Relaxed structures from a DFT study of an adlayer of atomic Cl on Ni-terminated δ-Ni2Si(100) (axes b < a < c)

They can include metastable forms and reference structures, such as a clean host or a free molecule. Learned potentials proposed many of the starting structures, and made any amorphous part.

A slab (ClNi48Si24), relaxed in rev-vdW-DF2 with the first 32 atoms held:
73
Lattice="10.2355 0 0 -0.551 10.2207 0 0 0 22.5" pbc="T T F"
Ni 0.311 1.679 6
Ni 7.85 4.234 6
Ni 5.154 6.789 6
Ni 2.457 9.344 6
Ni 4.737 0.949 6.646
Ni 2.041 3.504 6.646
Ni 9.58 6.059 6.646
Ni 6.883 8.614 6.646
Si 9.008 0.055 6.872
Si 6.311 2.61 6.872
Si 3.615 5.165 6.872
Si 0.918 7.72 6.872
Si 2.542 1.332 7.232
Si -0.155 3.887 7.232
Si 7.384 6.443 7.232
Si 4.687 8.998 7.232
Ni 8.507 2.226 7.459
Ni 5.81 4.782 7.459
Ni 3.114 7.337 7.459
Ni 0.417 9.892 7.459
Ni 6.777 0.401 8.104
Ni 4.081 2.956 8.104
Ni 1.384 5.511 8.104
Ni 8.923 8.067 8.104
Ni 0.762 2.154 8.508
Ni 8.3 4.709 8.508
Ni 5.604 7.264 8.508
Ni 2.907 9.819 8.508
Ni 9.268 0.329 9.154
Ni 6.571 2.884 9.154
Ni 3.874 5.439 9.154
Ni 1.178 7.994 9.154
Si 7.131 8.877 9.225
Si 4.989 1.23 9.366
Si 2.301 3.779 9.35
Si 9.847 6.326 9.366
Si 8.731 2.473 9.775
Si 6.033 5.013 9.797
Si 3.333 7.572 9.797
Si 0.651 10.129 9.775
Ni 2.777 1.581 9.938
Ni 0.081 4.135 9.938
Ni 7.62 6.683 9.894
Ni 4.915 9.247 9.894
Ni 4.501 3.387 10.545
Ni 1.791 5.954 10.545
Ni 7.148 0.877 10.567
Ni 9.378 8.462 10.568
Ni 0.37 1.74 11.046
Ni 7.909 4.289 11.029
Ni 2.509 9.406 11.029
Ni 5.164 6.8 11.094
Ni 6.857 8.587 11.404
Ni 4.752 0.894 11.623
Ni 2.04 3.503 11.582
Ni 9.524 6.071 11.623
Si 9.007 0.054 11.857
Ni 8.485 2.23 12.209
Ni 5.807 4.699 12.227
Si 7.334 6.424 12.206
Ni 3.031 7.33 12.227
Si 4.672 8.947 12.206
Ni 0.422 9.87 12.209
Si 2.548 1.332 12.268
Si -0.155 3.893 12.268
Si 3.57 5.118 12.29
Si 6.245 2.46 12.352
Si 0.772 7.646 12.352
Ni 4.052 2.925 12.915
Ni 1.354 5.481 12.915
Ni 6.885 0.196 12.97
Ni 8.712 8.163 12.971
Cl 7.432 9.194 14.559

A slab (ClNi48Si24), relaxed in rev-vdW-DF2 with the first 32 atoms held:
73
Lattice="10.2355 0 0 -0.551 10.2207 0 0 0 22.5" pbc="T T F"
Ni 0.311 1.679 6
Ni 7.85 4.234 6
Ni 5.154 6.789 6
Ni 2.457 9.344 6
Ni 4.737 0.949 6.646
Ni 2.041 3.504 6.646
Ni 9.58 6.059 6.646
Ni 6.883 8.614 6.646
Si 9.008 0.055 6.872
Si 6.311 2.61 6.872
Si 3.615 5.165 6.872
Si 0.918 7.72 6.872
Si 2.542 1.332 7.232
Si -0.155 3.887 7.232
Si 7.384 6.443 7.232
Si 4.687 8.998 7.232
Ni 8.507 2.226 7.459
Ni 5.81 4.782 7.459
Ni 3.114 7.337 7.459
Ni 0.417 9.892 7.459
Ni 6.777 0.401 8.104
Ni 4.081 2.956 8.104
Ni 1.384 5.511 8.104
Ni 8.923 8.067 8.104
Ni 0.762 2.154 8.508
Ni 8.3 4.709 8.508
Ni 5.604 7.264 8.508
Ni 2.907 9.819 8.508
Ni 9.268 0.329 9.154
Ni 6.571 2.884 9.154
Ni 3.874 5.439 9.154
Ni 1.178 7.994 9.154
Si 5 1.219 9.342
Si 2.303 3.773 9.313
Si 9.834 6.336 9.316
Si 7.139 8.891 9.342
Si 8.733 2.465 9.791
Si 6.038 5.019 9.785
Si 3.335 7.57 9.788
Si 0.641 10.132 9.785
Ni 2.778 1.576 9.914
Ni 0.082 4.137 9.896
Ni 7.615 6.692 9.915
Ni 4.918 9.241 9.928
Ni 7.197 0.844 10.543
Ni 4.503 3.385 10.54
Ni 9.33 8.51 10.539
Ni 1.786 5.938 10.592
Ni 5.195 6.825 11.046
Ni 2.491 9.389 11.044
Ni 0.354 1.72 11.056
Ni 7.89 4.279 11.053
Ni 2.012 3.49 11.536
Ni 9.567 6.028 11.541
Ni 4.716 0.924 11.575
Ni 6.86 8.592 11.574
Si 2.522 1.319 12.24
Ni 8.481 2.2 12.221
Si -0.168 3.874 12.207
Ni 5.783 4.749 12.217
Si 3.545 5.098 12.181
Si 7.373 6.422 12.241
Ni 3.098 7.322 12.203
Si 0.852 7.642 12.194
Ni 0.388 9.86 12.217
Si 6.242 2.532 12.283
Si 4.678 8.987 12.261
Si 8.385 10.203 12.281
Ni 6.741 0.361 12.91
Ni 4.031 2.927 12.886
Ni 8.894 8.017 12.886
Ni 1.351 5.469 13.018
Cl 1.325 5.347 15.132

A slab (Cl2Ni48Si24), relaxed in rev-vdW-DF2 with the first 32 atoms held:
74
Lattice="10.2355 0 0 -0.551 10.2207 0 0 0 22.5" pbc="T T F"
Ni 0.311 1.679 6
Ni 7.85 4.234 6
Ni 5.154 6.789 6
Ni 2.457 9.344 6
Ni 4.737 0.949 6.646
Ni 2.041 3.504 6.646
Ni 9.58 6.059 6.646
Ni 6.883 8.614 6.646
Si 9.008 0.055 6.872
Si 6.311 2.61 6.872
Si 3.615 5.165 6.872
Si 0.918 7.72 6.872
Si 2.542 1.332 7.232
Si -0.155 3.887 7.232
Si 7.384 6.443 7.232
Si 4.687 8.998 7.232
Ni 8.507 2.226 7.459
Ni 5.81 4.782 7.459
Ni 3.114 7.337 7.459
Ni 0.417 9.892 7.459
Ni 6.777 0.401 8.104
Ni 4.081 2.956 8.104
Ni 1.384 5.511 8.104
Ni 8.923 8.067 8.104
Ni 0.762 2.154 8.508
Ni 8.3 4.709 8.508
Ni 5.604 7.264 8.508
Ni 2.907 9.819 8.508
Ni 9.268 0.329 9.154
Ni 6.571 2.884 9.154
Ni 3.874 5.439 9.154
Ni 1.178 7.994 9.154
Si 2.289 3.766 9.23
Si 7.131 8.876 9.232
Si 4.995 1.221 9.372
Si 9.837 6.331 9.372
Si 8.728 2.47 9.782
Si 6.042 5.015 9.782
Si 3.335 7.581 9.782
Si 0.649 10.126 9.782
Ni 2.78 1.576 9.904
Ni 0.076 4.138 9.904
Ni 7.622 6.687 9.905
Ni 4.918 9.249 9.905
Ni 7.142 0.88 10.574
Ni 4.54 3.345 10.574
Ni 1.748 5.991 10.575
Ni 9.381 8.456 10.574
Ni 7.917 4.305 11.023
Ni 2.525 9.415 11.023
Ni 0.359 1.729 11.088
Ni 5.202 6.84 11.086
Ni 2.042 3.505 11.414
Ni 6.883 8.614 11.416
Ni 4.725 0.937 11.652
Ni 9.568 6.046 11.652
Si 9.017 0.065 11.893
Si 3.625 5.176 11.886
Si 2.527 1.328 12.219
Ni 8.448 2.24 12.222
Si -0.158 3.872 12.219
Ni 5.826 4.725 12.222
Si 7.369 6.439 12.219
Ni 3.057 7.35 12.222
Si 4.685 8.983 12.219
Ni 0.434 9.834 12.222
Si 6.192 2.486 12.371
Si 0.801 7.595 12.37
Ni 6.878 0.225 12.986
Ni 3.897 3.046 12.985
Ni 1.483 5.333 12.985
Ni 8.742 8.157 12.985
Cl 2.605 4.099 14.555
Cl 7.45 9.212 14.555

A slab (Cl2Ni48Si24), relaxed in rev-vdW-DF2 with the first 32 atoms held:
74
Lattice="10.2355 0 0 -0.551 10.2207 0 0 0 22.5" pbc="T T F"
Ni 0.311 1.679 6
Ni 7.85 4.234 6
Ni 5.154 6.789 6
Ni 2.457 9.344 6
Ni 4.737 0.949 6.646
Ni 2.041 3.504 6.646
Ni 9.58 6.059 6.646
Ni 6.883 8.614 6.646
Si 9.008 0.055 6.872
Si 6.311 2.61 6.872
Si 3.615 5.165 6.872
Si 0.918 7.72 6.872
Si 2.542 1.332 7.232
Si -0.155 3.887 7.232
Si 7.384 6.443 7.232
Si 4.687 8.998 7.232
Ni 8.507 2.226 7.459
Ni 5.81 4.782 7.459
Ni 3.114 7.337 7.459
Ni 0.417 9.892 7.459
Ni 6.777 0.401 8.104
Ni 4.081 2.956 8.104
Ni 1.384 5.511 8.104
Ni 8.923 8.067 8.104
Ni 0.762 2.154 8.508
Ni 8.3 4.709 8.508
Ni 5.604 7.264 8.508
Ni 2.907 9.819 8.508
Ni 9.268 0.329 9.154
Ni 6.571 2.884 9.154
Ni 3.874 5.439 9.154
Ni 1.178 7.994 9.154
Si 2.286 3.768 9.222
Si 5.002 1.214 9.34
Si 7.144 8.886 9.33
Si 9.832 6.338 9.365
Si 8.725 2.458 9.797
Si 6.04 5.024 9.777
Si 3.335 7.582 9.768
Si 0.647 10.116 9.799
Ni 2.775 1.575 9.875
Ni 0.066 4.131 9.893
Ni 7.62 6.686 9.926
Ni 4.928 9.251 9.922
Ni 9.335 8.495 10.544
Ni 7.177 0.844 10.576
Ni 4.534 3.347 10.566
Ni 1.744 5.975 10.556
Ni 7.887 4.285 11.037
Ni 2.544 9.409 11.045
Ni 0.327 1.672 11.093
Ni 5.206 6.871 11.067
Ni 2.011 3.463 11.397
Ni 4.712 0.958 11.59
Ni 9.584 5.995 11.621
Ni 6.867 8.633 11.558
Si 3.603 5.156 11.845
Si 8.983 0.006 12.236
Si 2.514 1.304 12.186
Ni 8.44 2.212 12.231
Si -0.171 3.828 12.204
Ni 5.801 4.773 12.212
Si 7.378 6.455 12.25
Ni 3.06 7.32 12.188
Ni 0.433 9.793 12.231
Si 6.19 2.557 12.291
Si 4.653 8.972 12.269
Si 0.833 7.549 12.373
Ni 8.882 8.04 12.902
Ni 6.769 0.39 12.973
Ni 3.878 3.045 12.958
Ni 1.488 5.29 12.964
Cl 2.599 4.063 14.548
Cl 5.037 9.399 14.483

A slab (Cl2Ni48Si24), relaxed in rev-vdW-DF2 with the first 32 atoms held:
74
Lattice="10.2355 0 0 -0.551 10.2207 0 0 0 22.5" pbc="T T F"
Ni 0.311 1.679 6
Ni 7.85 4.234 6
Ni 5.154 6.789 6
Ni 2.457 9.344 6
Ni 4.737 0.949 6.646
Ni 2.041 3.504 6.646
Ni 9.58 6.059 6.646
Ni 6.883 8.614 6.646
Si 9.008 0.055 6.872
Si 6.311 2.61 6.872
Si 3.615 5.165 6.872
Si 0.918 7.72 6.872
Si 2.542 1.332 7.232
Si -0.155 3.887 7.232
Si 7.384 6.443 7.232
Si 4.687 8.998 7.232
Ni 8.507 2.226 7.459
Ni 5.81 4.782 7.459
Ni 3.114 7.337 7.459
Ni 0.417 9.892 7.459
Ni 6.777 0.401 8.104
Ni 4.081 2.956 8.104
Ni 1.384 5.511 8.104
Ni 8.923 8.067 8.104
Ni 0.762 2.154 8.508
Ni 8.3 4.709 8.508
Ni 5.604 7.264 8.508
Ni 2.907 9.819 8.508
Ni 9.268 0.329 9.154
Ni 6.571 2.884 9.154
Ni 3.874 5.439 9.154
Ni 1.178 7.994 9.154
Si 7.137 8.872 9.235
Si 4.991 1.225 9.336
Si 2.292 3.78 9.335
Si 9.84 6.329 9.367
Si 6.048 5.038 9.738
Si 8.738 2.483 9.772
Si 3.34 7.577 9.796
Si 0.662 10.137 9.772
Ni 2.797 1.597 9.926
Ni 0.07 4.139 9.947
Ni 7.623 6.683 9.911
Ni 4.918 9.246 9.884
Ni 7.175 0.845 10.546
Ni 1.762 5.972 10.535
Ni 4.564 3.452 10.616
Ni 9.39 8.465 10.568
Ni 0.384 1.737 11.044
Ni 2.525 9.425 11.027
Ni 7.786 4.272 11.073
Ni 5.168 6.715 11.12
Ni 6.837 8.566 11.414
Ni 4.76 0.919 11.595
Ni 2.056 3.483 11.569
Ni 9.505 6.048 11.626
Si 9.015 0.033 11.852
Si 6.278 2.512 12.117
Si 3.559 5.132 12.11
Ni 8.507 2.212 12.192
Si 7.326 6.407 12.23
Ni 3.025 7.342 12.208
Si 4.664 8.951 12.197
Ni 0.438 9.869 12.211
Si 2.575 1.34 12.262
Si -0.156 3.883 12.276
Si 0.759 7.634 12.342
Ni 5.8 4.736 12.61
Ni 6.873 0.215 12.94
Ni 1.366 5.468 12.887
Ni 4.071 2.933 13.028
Ni 8.713 8.155 12.964
Cl 7.436 9.232 14.528
Cl 5.125 4.049 14.675

A slab (Cl2Ni48Si24), relaxed in rev-vdW-DF2 with the first 32 atoms held:
74
Lattice="10.2355 0 0 -0.551 10.2207 0 0 0 22.5" pbc="T T F"
Ni 0.311 1.679 6
Ni 7.85 4.234 6
Ni 5.154 6.789 6
Ni 2.457 9.344 6
Ni 4.737 0.949 6.646
Ni 2.041 3.504 6.646
Ni 9.58 6.059 6.646
Ni 6.883 8.614 6.646
Si 9.008 0.055 6.872
Si 6.311 2.61 6.872
Si 3.615 5.165 6.872
Si 0.918 7.72 6.872
Si 2.542 1.332 7.232
Si -0.155 3.887 7.232
Si 7.384 6.443 7.232
Si 4.687 8.998 7.232
Ni 8.507 2.226 7.459
Ni 5.81 4.782 7.459
Ni 3.114 7.337 7.459
Ni 0.417 9.892 7.459
Ni 6.777 0.401 8.104
Ni 4.081 2.956 8.104
Ni 1.384 5.511 8.104
Ni 8.923 8.067 8.104
Ni 0.762 2.154 8.508
Ni 8.3 4.709 8.508
Ni 5.604 7.264 8.508
Ni 2.907 9.819 8.508
Ni 9.268 0.329 9.154
Ni 6.571 2.884 9.154
Ni 3.874 5.439 9.154
Ni 1.178 7.994 9.154
Si 4.995 1.21 9.263
Si 2.287 3.775 9.263
Si 9.833 6.338 9.369
Si 7.148 8.883 9.369
Si 8.739 2.462 9.778
Si 6.047 5.032 9.758
Si 3.336 7.581 9.778
Si 0.635 10.122 9.803
Ni 2.773 1.576 9.865
Ni 0.082 4.134 9.914
Ni 4.921 9.247 9.914
Ni 7.62 6.692 9.955
Ni 7.216 0.818 10.571
Ni 4.498 3.397 10.57
Ni 1.777 5.972 10.571
Ni 9.335 8.502 10.551
Ni 7.91 4.288 11.041
Ni 5.204 6.851 11.041
Ni 0.355 1.72 11.069
Ni 2.496 9.39 11.069
Ni 4.696 0.973 11.471
Ni 2.067 3.464 11.471
Ni 9.605 6.02 11.621
Ni 6.843 8.637 11.621
Si 6.288 2.597 11.944
Si 3.603 5.141 11.944
Si 2.495 1.283 12.161
Ni 8.495 2.202 12.228
Si -0.153 3.861 12.223
Ni 5.811 4.782 12.2
Ni 3.09 7.324 12.227
Si 4.661 8.998 12.223
Ni 0.367 9.839 12.247
Si 7.394 6.453 12.277
Si 0.852 7.607 12.333
Si 8.347 10.203 12.333
Ni 8.89 8.032 12.929
Ni 6.609 0.467 12.991
Ni 3.999 2.87 13.034
Ni 1.458 5.347 12.991
Cl 5.317 1.547 14.519
Cl 2.608 4.116 14.52

A slab (Cl4Ni48Si24), relaxed in rev-vdW-DF2 with the first 32 atoms held:
76
Lattice="10.2355 0 0 -0.551 10.2207 0 0 0 22.5" pbc="T T F"
Ni 0.311 1.679 6
Ni 7.85 4.234 6
Ni 5.154 6.789 6
Ni 2.457 9.344 6
Ni 4.737 0.949 6.646
Ni 2.041 3.504 6.646
Ni 9.58 6.059 6.646
Ni 6.883 8.614 6.646
Si 9.008 0.055 6.872
Si 6.311 2.61 6.872
Si 3.615 5.165 6.872
Si 0.918 7.72 6.872
Si 2.542 1.332 7.232
Si -0.155 3.887 7.232
Si 7.384 6.443 7.232
Si 4.687 8.998 7.232
Ni 8.507 2.226 7.459
Ni 5.81 4.782 7.459
Ni 3.114 7.337 7.459
Ni 0.417 9.892 7.459
Ni 6.777 0.401 8.104
Ni 4.081 2.956 8.104
Ni 1.384 5.511 8.104
Ni 8.923 8.067 8.104
Ni 0.762 2.154 8.508
Ni 8.3 4.709 8.508
Ni 5.604 7.264 8.508
Ni 2.907 9.819 8.508
Ni 9.268 0.329 9.154
Ni 6.571 2.884 9.154
Ni 3.874 5.439 9.154
Ni 1.178 7.994 9.154
Si 4.989 1.215 9.305
Si 2.293 3.77 9.305
Si 9.831 6.325 9.305
Si 7.135 8.88 9.305
Si 8.761 2.495 9.765
Si 6.065 5.05 9.765
Si 3.368 7.605 9.765
Si 0.671 10.16 9.765
Ni 2.787 1.591 9.92
Ni 0.09 4.146 9.92
Ni 7.629 6.701 9.92
Ni 4.933 9.257 9.92
Ni 7.227 0.875 10.543
Ni 4.53 3.431 10.543
Ni 1.833 5.986 10.543
Ni 9.372 8.541 10.543
Ni 0.296 1.663 11.08
Ni 7.835 4.218 11.08
Ni 5.138 6.773 11.08
Ni 2.442 9.328 11.08
Ni 4.704 0.913 11.542
Ni 2.007 3.468 11.542
Ni 9.546 6.023 11.542
Ni 6.849 8.579 11.542
Si 6.256 2.552 11.951
Si 3.56 5.107 11.951
Si 0.863 7.662 11.951
Si 8.402 10.217 11.951
Si 2.53 1.319 12.257
Si -0.167 3.875 12.257
Si 7.372 6.43 12.257
Si 4.675 8.985 12.257
Ni 8.486 2.204 12.474
Ni 5.789 4.76 12.474
Ni 3.093 7.315 12.474
Ni 0.396 9.87 12.474
Ni 6.762 0.385 12.943
Ni 4.065 2.94 12.943
Ni 1.368 5.495 12.943
Ni 8.907 8.05 12.943
Cl 7.831 1.513 14.542
Cl 5.134 4.068 14.542
Cl 2.437 6.623 14.542
Cl -0.259 9.178 14.542

A slab (Cl4Ni48Si24), relaxed in rev-vdW-DF2 with the first 32 atoms held:
76
Lattice="10.2355 0 0 -0.551 10.2207 0 0 0 22.5" pbc="T T F"
Ni 0.311 1.679 6
Ni 7.85 4.234 6
Ni 5.154 6.789 6
Ni 2.457 9.344 6
Ni 4.737 0.949 6.646
Ni 2.041 3.504 6.646
Ni 9.58 6.059 6.646
Ni 6.883 8.614 6.646
Si 9.008 0.055 6.872
Si 6.311 2.61 6.872
Si 3.615 5.165 6.872
Si 0.918 7.72 6.872
Si 2.542 1.332 7.232
Si -0.155 3.887 7.232
Si 7.384 6.443 7.232
Si 4.687 8.998 7.232
Ni 8.507 2.226 7.459
Ni 5.81 4.782 7.459
Ni 3.114 7.337 7.459
Ni 0.417 9.892 7.459
Ni 6.777 0.401 8.104
Ni 4.081 2.956 8.104
Ni 1.384 5.511 8.104
Ni 8.923 8.067 8.104
Ni 0.762 2.154 8.508
Ni 8.3 4.709 8.508
Ni 5.604 7.264 8.508
Ni 2.907 9.819 8.508
Ni 9.268 0.329 9.154
Ni 6.571 2.884 9.154
Ni 3.874 5.439 9.154
Ni 1.178 7.994 9.154
Si 4.987 1.212 9.29
Si 2.286 3.776 9.302
Si 9.831 6.324 9.311
Si 7.141 8.874 9.302
Si 8.744 2.488 9.756
Si 6.058 5.032 9.756
Si 3.359 7.584 9.78
Si 0.651 10.15 9.78
Ni 2.779 1.587 9.903
Ni 0.083 4.138 9.921
Ni 7.622 6.694 9.921
Ni 4.929 9.249 9.903
Ni 7.241 0.835 10.547
Ni 4.489 3.442 10.547
Ni 1.77 5.979 10.548
Ni 9.369 8.477 10.548
Ni 2.508 9.398 11.037
Ni 0.276 1.743 11.087
Ni 7.846 4.23 11.109
Ni 5.22 6.758 11.086
Ni 4.717 0.927 11.525
Ni 2.004 3.479 11.532
Ni 9.542 6.019 11.54
Ni 6.86 8.577 11.532
Si 6.253 2.549 11.911
Si 3.547 5.12 12.016
Si 8.416 10.205 12.016
Si 0.863 7.662 12.148
Si 2.535 1.336 12.239
Ni 3.103 7.332 12.198
Si 4.691 8.991 12.239
Ni 0.413 9.881 12.198
Si 10.012 3.838 12.274
Si 7.338 6.371 12.274
Ni 8.444 2.175 12.451
Ni 5.763 4.716 12.451
Ni 1.385 5.498 12.903
Ni 8.909 8.067 12.903
Ni 6.746 0.378 12.95
Ni 4.059 2.923 12.95
Cl 0.285 4.343 14.457
Cl 7.815 6.906 14.458
Cl 7.825 1.494 14.553
Cl 5.115 4.061 14.553

A slab (Cl4Ni48Si24), relaxed in rev-vdW-DF2 with the first 32 atoms held:
76
Lattice="10.2355 0 0 -0.551 10.2207 0 0 0 22.5" pbc="T T F"
Ni 0.311 1.679 6
Ni 7.85 4.234 6
Ni 5.154 6.789 6
Ni 2.457 9.344 6
Ni 4.737 0.949 6.646
Ni 2.041 3.504 6.646
Ni 9.58 6.059 6.646
Ni 6.883 8.614 6.646
Si 9.008 0.055 6.872
Si 6.311 2.61 6.872
Si 3.615 5.165 6.872
Si 0.918 7.72 6.872
Si 2.542 1.332 7.232
Si -0.155 3.887 7.232
Si 7.384 6.443 7.232
Si 4.687 8.998 7.232
Ni 8.507 2.226 7.459
Ni 5.81 4.782 7.459
Ni 3.114 7.337 7.459
Ni 0.417 9.892 7.459
Ni 6.777 0.401 8.104
Ni 4.081 2.956 8.104
Ni 1.384 5.511 8.104
Ni 8.923 8.067 8.104
Ni 0.762 2.154 8.508
Ni 8.3 4.709 8.508
Ni 5.604 7.264 8.508
Ni 2.907 9.819 8.508
Ni 9.268 0.329 9.154
Ni 6.571 2.884 9.154
Ni 3.874 5.439 9.154
Ni 1.178 7.994 9.154
Si 4.993 1.212 9.308
Si 2.293 3.767 9.3
Si 9.829 6.325 9.3
Si 7.132 8.884 9.308
Si 6.056 5.058 9.744
Si 0.68 10.152 9.743
Si 8.751 2.484 9.778
Si 3.359 7.595 9.773
Ni 2.791 1.592 9.916
Ni 0.081 4.137 9.922
Ni 7.63 6.705 9.915
Ni 4.925 9.249 9.931
Ni 7.192 0.839 10.536
Ni 1.814 5.965 10.533
Ni 4.567 3.414 10.56
Ni 9.354 8.576 10.56
Ni 0.375 1.629 11.068
Ni 7.799 4.296 11.068
Ni 5.153 6.775 11.1
Ni 2.443 9.344 11.1
Ni 4.713 0.912 11.544
Ni 2.013 3.468 11.536
Ni 9.545 6.03 11.536
Ni 6.847 8.588 11.544
Si 3.569 5.094 11.933
Si 0.85 7.672 11.932
Si 8.965 0.008 12.025
Si 6.267 2.565 12.025
Ni 8.502 2.221 12.176
Si 2.54 1.317 12.254
Si -0.161 3.881 12.261
Si 7.369 6.441 12.254
Si 4.623 8.93 12.277
Ni 3.056 7.276 12.405
Ni 5.784 4.777 12.543
Ni 0.414 9.866 12.544
Ni 6.78 0.405 12.888
Ni 1.358 5.484 12.941
Ni 4.059 2.946 12.952
Ni 8.914 8.045 12.952
Cl 5.135 9.473 14.45
Cl 2.441 6.627 14.515
Cl 5.116 4.037 14.591
Cl -0.29 9.16 14.591

A slab (Cl4Ni48Si24), relaxed in rev-vdW-DF2 with the first 32 atoms held:
76
Lattice="10.2355 0 0 -0.551 10.2207 0 0 0 22.5" pbc="T T F"
Ni 0.311 1.679 6
Ni 7.85 4.234 6
Ni 5.154 6.789 6
Ni 2.457 9.344 6
Ni 4.737 0.949 6.646
Ni 2.041 3.504 6.646
Ni 9.58 6.059 6.646
Ni 6.883 8.614 6.646
Si 9.008 0.055 6.872
Si 6.311 2.61 6.872
Si 3.615 5.165 6.872
Si 0.918 7.72 6.872
Si 2.542 1.332 7.232
Si -0.155 3.887 7.232
Si 7.384 6.443 7.232
Si 4.687 8.998 7.232
Ni 8.507 2.226 7.459
Ni 5.81 4.782 7.459
Ni 3.114 7.337 7.459
Ni 0.417 9.892 7.459
Ni 6.777 0.401 8.104
Ni 4.081 2.956 8.104
Ni 1.384 5.511 8.104
Ni 8.923 8.067 8.104
Ni 0.762 2.154 8.508
Ni 8.3 4.709 8.508
Ni 5.604 7.264 8.508
Ni 2.907 9.819 8.508
Ni 9.268 0.329 9.154
Ni 6.571 2.884 9.154
Ni 3.874 5.439 9.154
Ni 1.178 7.994 9.154
Si 4.986 1.219 9.297
Si 2.289 3.774 9.311
Si 9.836 6.322 9.311
Si 7.139 8.877 9.297
Si 8.746 2.479 9.742
Si 6.045 5.02 9.777
Si 3.347 7.583 9.789
Si 0.642 10.139 9.777
Ni 2.772 1.577 9.906
Ni 0.079 4.135 9.916
Ni 7.616 6.686 9.906
Ni 4.929 9.252 9.886
Ni 4.45 3.406 10.539
Ni 9.352 8.459 10.539
Ni 7.224 0.872 10.572
Ni 1.797 5.947 10.561
Ni 0.263 1.731 11.108
Ni 7.905 4.189 11.108
Ni 5.21 6.838 11.06
Ni 2.503 9.404 11.06
Ni 4.717 0.93 11.523
Ni 2 3.465 11.533
Ni 9.543 6.016 11.533
Ni 6.865 8.593 11.523
Si 6.249 2.556 12.023
Si 8.406 10.21 12.023
Si 2.484 1.292 12.25
Ni 5.766 4.748 12.181
Si 3.54 5.101 12.166
Si 7.347 6.382 12.25
Ni 3.1 7.323 12.213
Si 0.858 7.642 12.166
Si 4.687 8.997 12.215
Ni 0.386 9.845 12.181
Si 10.028 3.832 12.275
Ni 8.451 2.168 12.532
Ni 4.073 2.93 12.905
Ni 1.367 5.493 12.922
Ni 8.897 8.058 12.905
Ni 6.744 0.365 12.97
Cl 2.947 1.735 14.443
Cl 7.764 6.869 14.443
Cl 0.271 4.337 14.474
Cl 7.778 1.459 14.617

A slab (Cl6Ni48Si24), relaxed in rev-vdW-DF2 with the first 32 atoms held:
78
Lattice="10.2355 0 0 -0.551 10.2207 0 0 0 22.5" pbc="T T F"
Ni 0.311 1.679 6
Ni 7.85 4.234 6
Ni 5.154 6.789 6
Ni 2.457 9.344 6
Ni 4.737 0.949 6.646
Ni 2.041 3.504 6.646
Ni 9.58 6.059 6.646
Ni 6.883 8.614 6.646
Si 9.008 0.055 6.872
Si 6.311 2.61 6.872
Si 3.615 5.165 6.872
Si 0.918 7.72 6.872
Si 2.542 1.332 7.232
Si -0.155 3.887 7.232
Si 7.384 6.443 7.232
Si 4.687 8.998 7.232
Ni 8.507 2.226 7.459
Ni 5.81 4.782 7.459
Ni 3.114 7.337 7.459
Ni 0.417 9.892 7.459
Ni 6.777 0.401 8.104
Ni 4.081 2.956 8.104
Ni 1.384 5.511 8.104
Ni 8.923 8.067 8.104
Ni 0.762 2.154 8.508
Ni 8.3 4.709 8.508
Ni 5.604 7.264 8.508
Ni 2.907 9.819 8.508
Ni 9.268 0.329 9.154
Ni 6.571 2.884 9.154
Ni 3.874 5.439 9.154
Ni 1.178 7.994 9.154
Si 4.986 1.211 9.31
Si 2.289 3.773 9.309
Si 9.835 6.328 9.319
Si 7.138 8.877 9.31
Si 8.749 2.49 9.77
Si 6.06 5.038 9.77
Si 3.35 7.586 9.788
Si 0.653 10.142 9.788
Ni 2.781 1.585 9.905
Ni 0.094 4.149 9.913
Ni 7.632 6.705 9.913
Ni 4.927 9.25 9.905
Ni 7.215 0.838 10.54
Ni 4.493 3.417 10.54
Ni 1.792 5.986 10.577
Ni 9.375 8.499 10.577
Ni 0.321 1.727 11.04
Ni 5.201 6.801 11.04
Ni 2.527 9.418 10.991
Ni 7.857 4.242 11.09
Ni 9.536 6.013 11.549
Ni 4.726 0.936 11.581
Ni 2.019 3.462 11.558
Ni 6.842 8.591 11.558
Si 6.273 2.569 11.93
Si 3.548 5.126 11.98
Si 8.422 10.206 11.98
Si 0.838 7.636 12.117
Si 2.581 1.347 12.286
Si -0.191 3.827 12.263
Si 7.326 6.403 12.263
Ni 3.072 7.321 12.268
Si 4.7 9.038 12.286
Ni 0.403 9.849 12.268
Ni 8.481 2.183 12.389
Ni 5.768 4.754 12.389
Ni 1.377 5.477 12.938
Ni 8.889 8.057 12.938
Ni 6.806 0.424 12.967
Ni 4.102 2.986 12.967
Cl 1.792 0.575 14.222
Cl 3.97 8.21 14.222
Cl 7.922 1.534 14.526
Cl 5.15 4.161 14.526
Cl 0.268 4.322 14.469
Cl 7.795 6.888 14.468
